Relaxed structures: I4/mmm In(001) on R-3m LiPb(10-11)

9 cells of In(001) on 8 of LiPb(10-11), with [010] along [1-210]; the film is strained by +0.5% and +0.2% in the plane and −0.6% along its normal. The learned potential PET-MAD placed the film on the substrate, for up to three pairs of terminations. DFT then relaxed up to 6 Å on each side of the interface, with the rest of the substrate held and the rest of the film rigid, and the same atoms of each slab alone.

The interface (In45Li32Pb32), relaxed in r2SCAN+rVV10:
109
Lattice="-7.0233 7.0423 0 -7.0613 -7.0423 0 0 0 38.4" pbc="T T F"
Pb -8.803 -5.262 7.443
Pb -5.282 -5.262 7.443
Pb -12.314 -1.741 7.443
Pb -8.793 -1.741 7.443
Pb -5.272 -1.741 7.443
Pb -1.751 -1.741 7.443
Pb -8.784 1.781 7.443
Pb -5.263 1.781 7.443
Li -7.042 -7.02 9.187
Li -10.553 -3.499 9.187
Li -7.032 -3.499 9.187
Li -3.511 -3.499 9.187
Li -10.544 0.022 9.187
Li -7.023 0.022 9.187
Li -3.502 0.022 9.187
Li -7.013 3.543 9.187
Pb -8.798 -5.261 10.793
Pb -5.277 -5.261 10.793
Pb -12.31 -1.74 10.793
Pb -8.789 -1.74 10.793
Pb -5.267 -1.74 10.793
Pb -1.746 -1.74 10.793
Pb -8.779 1.782 10.793
Pb -5.258 1.782 10.793
Li -7.042 -7.023 12.54
Li -10.554 -3.502 12.54
Li -7.033 -3.502 12.54
Li -3.512 -3.502 12.54
Li -10.544 0.019 12.54
Li -7.023 0.019 12.54
Li -3.502 0.019 12.54
Li -7.014 3.54 12.54
Pb -8.803 -5.268 14.301
Pb -5.282 -5.267 14.301
Pb -12.315 -1.746 14.301
Pb -8.793 -1.746 14.301
Pb -5.272 -1.746 14.301
Pb -1.751 -1.746 14.301
Pb -8.784 1.775 14.301
Pb -5.263 1.775 14.301
Li -7.081 -3.505 16.023
Li -14.035 0 16.022
Li -10.592 0.043 16.02
Li -6.959 0.038 16.042
Li -10.504 3.499 16.02
Li -7.011 3.514 16.018
Li -3.514 3.483 16.04
Li -3.59 0.07 16.059
Pb -8.84 -1.675 17.698
Pb -1.785 -1.69 17.706
Pb -5.332 -5.195 17.77
Pb -5.253 -1.817 17.773
Pb -8.682 1.713 17.791
Pb -1.759 1.708 17.796
Pb -5.233 5.178 17.79
Pb -5.348 1.9 18.007
Li -13.947 -0.061 19.342
Li -10.426 3.419 19.343
Li -10.639 0.079 19.381
Li -7.161 -3.467 19.471
Li -7.09 -0.192 19.528
Li -3.586 -0.015 19.516
Li -10.34 -3.345 19.574
Li -7.289 3.783 19.676
In -5.153 -1.922 21.076
In -1.698 1.55 21.08
In -12.287 1.686 21.459
In -7.535 1.607 21.707
In -5.168 3.832 21.749
In -9.681 -0.936 21.896
In -7.308 6.036 22.032
In -9.592 3.839 22.063
In -7.55 -3.113 22.462
In -4.289 0.663 22.529
In -10.117 -3.924 24.088
In -6.76 -0.526 24.054
In -7.153 -5.805 24.235
In -4.86 -3.482 24.245
In -11.812 -1.124 24.257
In -9.553 1.188 24.261
In -7.195 3.591 24.29
In -2.536 -1.029 24.373
In -7.216 -3.481 26.666
In -9.557 -1.133 26.666
In -4.862 -1.133 26.666
In -11.898 1.214 26.666
In -7.203 1.214 26.666
In -2.508 1.214 26.666
In -9.544 3.562 26.666
In -4.849 3.562 26.666
In -7.191 5.909 26.666
In -7.221 -5.833 29.009
In -9.562 -3.486 29.009
In -4.867 -3.486 29.009
In -11.903 -1.138 29.009
In -7.209 -1.138 29.009
In -2.514 -1.138 29.009
In -9.55 1.209 29.009
In -4.855 1.209 29.009
In -7.196 3.556 29.009
In -7.215 -3.482 31.354
In -9.556 -1.134 31.354
In -4.861 -1.134 31.354
In -11.897 1.213 31.354
In -7.202 1.213 31.354
In -2.507 1.213 31.354
In -9.543 3.56 31.354
In -4.848 3.56 31.354
In -7.189 5.908 31.354

The strained slab of I4/mmm In(001) alone (In45), relaxed in r2SCAN+rVV10:
45
Lattice="-7.0233 7.0423 0 -7.0613 -7.0423 0 0 0 22.4" pbc="T T F"
In -9.66 -1.051 6.349
In -4.961 -1.055 6.349
In -7.302 1.293 6.348
In -2.609 1.294 6.35
In -9.64 3.642 6.35
In -7.289 5.99 6.348
In -7.32 -3.398 6.352
In -12 1.299 6.351
In -4.948 3.641 6.35
In -7.321 -5.743 8.812
In -9.662 -3.395 8.814
In -4.966 -3.394 8.813
In -2.61 -1.05 8.812
In -12.003 -1.047 8.812
In -7.309 -1.047 8.812
In -9.648 1.301 8.812
In -4.952 1.296 8.812
In -7.29 3.645 8.812
In -7.308 -3.386 11.198
In -9.649 -1.039 11.198
In -4.954 -1.039 11.198
In -11.99 1.309 11.198
In -7.295 1.309 11.198
In -2.6 1.309 11.198
In -9.636 3.656 11.198
In -4.941 3.656 11.198
In -7.282 6.003 11.198
In -7.313 -5.739 13.541
In -9.654 -3.392 13.541
In -4.959 -3.392 13.541
In -11.995 -1.044 13.541
In -7.3 -1.044 13.541
In -2.606 -1.044 13.541
In -9.642 1.303 13.541
In -4.947 1.303 13.541
In -7.288 3.651 13.541
In -7.307 -3.388 15.886
In -9.648 -1.04 15.886
In -4.953 -1.04 15.886
In -11.989 1.307 15.886
In -7.294 1.307 15.886
In -2.599 1.307 15.886
In -9.635 3.655 15.886
In -4.94 3.655 15.886
In -7.281 6.002 15.886

The interface (In45Li32Pb32), relaxed in r2SCAN+rVV10:
109
Lattice="-7.0233 7.0423 0 -7.0613 -7.0423 0 0 0 38.4" pbc="T T F"
Li -7.034 -7.012 7.194
Li -10.545 -3.491 7.194
Li -7.024 -3.491 7.194
Li -3.503 -3.491 7.194
Li -10.536 0.03 7.194
Li -7.015 0.03 7.194
Li -3.494 0.03 7.194
Li -7.005 3.551 7.194
Pb -8.79 -5.251 8.674
Pb -5.269 -5.251 8.674
Pb -12.302 -1.73 8.674
Pb -8.781 -1.73 8.674
Pb -5.26 -1.73 8.674
Pb -1.739 -1.73 8.674
Pb -8.771 1.791 8.674
Pb -5.25 1.791 8.674
Li -7.031 -7.013 10.417
Li -10.543 -3.492 10.417
Li -7.021 -3.492 10.417
Li -3.5 -3.492 10.417
Li -10.533 0.029 10.417
Li -7.012 0.029 10.417
Li -3.491 0.029 10.417
Li -7.002 3.55 10.417
Pb -8.793 -5.258 12.144
Pb -5.272 -5.258 12.144
Pb -12.305 -1.737 12.144
Pb -8.784 -1.737 12.144
Pb -5.263 -1.737 12.144
Pb -1.742 -1.737 12.144
Pb -8.774 1.784 12.144
Pb -5.253 1.784 12.144
Li -7.042 -7.023 13.905
Li -10.554 -3.502 13.905
Li -7.033 -3.502 13.905
Li -3.512 -3.502 13.905
Li -10.544 0.019 13.905
Li -7.023 0.019 13.905
Li -3.502 0.019 13.905
Li -7.014 3.54 13.905
Pb -8.799 -5.266 15.595
Pb -12.299 -1.728 15.612
Pb -8.793 -1.747 15.603
Pb -5.269 -1.74 15.616
Pb -1.754 -1.726 15.593
Pb -12.305 1.771 15.605
Pb -8.792 1.766 15.593
Pb -5.244 1.767 15.595
Li -7.069 -6.991 17.347
Li -10.525 -3.532 17.341
Li -7.058 -3.534 17.346
Li -10.535 0.024 17.345
Li -7.045 0.016 17.313
Li -10.538 3.521 17.311
Li -7.027 3.523 17.272
Li -3.477 0.041 17.356
Pb -5.272 -1.749 19.139
Pb -5.272 5.269 19.121
Pb -8.793 -1.734 19.202
Pb -12.285 1.77 19.215
Pb -8.767 1.791 19.239
Pb -5.301 1.775 19.17
Pb -8.766 5.258 19.158
Pb -8.82 -5.275 19.349
In -6.868 3.718 21.52
In -4.25 -3.258 21.725
In -6.823 -0.641 21.69
In -11.356 -0.702 21.847
In -6.823 -5.554 21.923
In -9.178 -3.217 21.925
In -2.107 -0.718 22.018
In -4.287 1.496 22.058
In -9.163 1.463 22.275
In -6.74 -3.135 24.089
In -6.71 6.186 24.236
In -4.477 3.938 24.256
In -4.499 -0.928 24.367
In -6.678 1.533 24.415
In -9.053 3.949 24.409
In -9.078 -0.951 24.501
In -11.568 1.559 24.517
In -2.021 1.559 24.58
In -6.783 -5.541 26.926
In -9.124 -3.193 26.926
In -4.429 -3.193 26.926
In -11.465 -0.846 26.926
In -6.77 -0.846 26.926
In -2.075 -0.846 26.926
In -9.111 1.501 26.926
In -4.416 1.501 26.926
In -6.758 3.849 26.926
In -6.776 -3.199 29.269
In -9.117 -0.851 29.269
In -4.422 -0.851 29.269
In -11.458 1.496 29.269
In -6.763 1.496 29.269
In -2.068 1.496 29.269
In -9.104 3.843 29.269
In -4.409 3.843 29.269
In -6.75 6.191 29.269
In -6.782 -5.542 31.613
In -9.123 -3.195 31.613
In -4.428 -3.195 31.613
In -11.464 -0.847 31.613
In -6.769 -0.847 31.613
In -2.074 -0.847 31.613
In -9.11 1.5 31.613
In -4.415 1.5 31.613
In -6.756 3.848 31.613
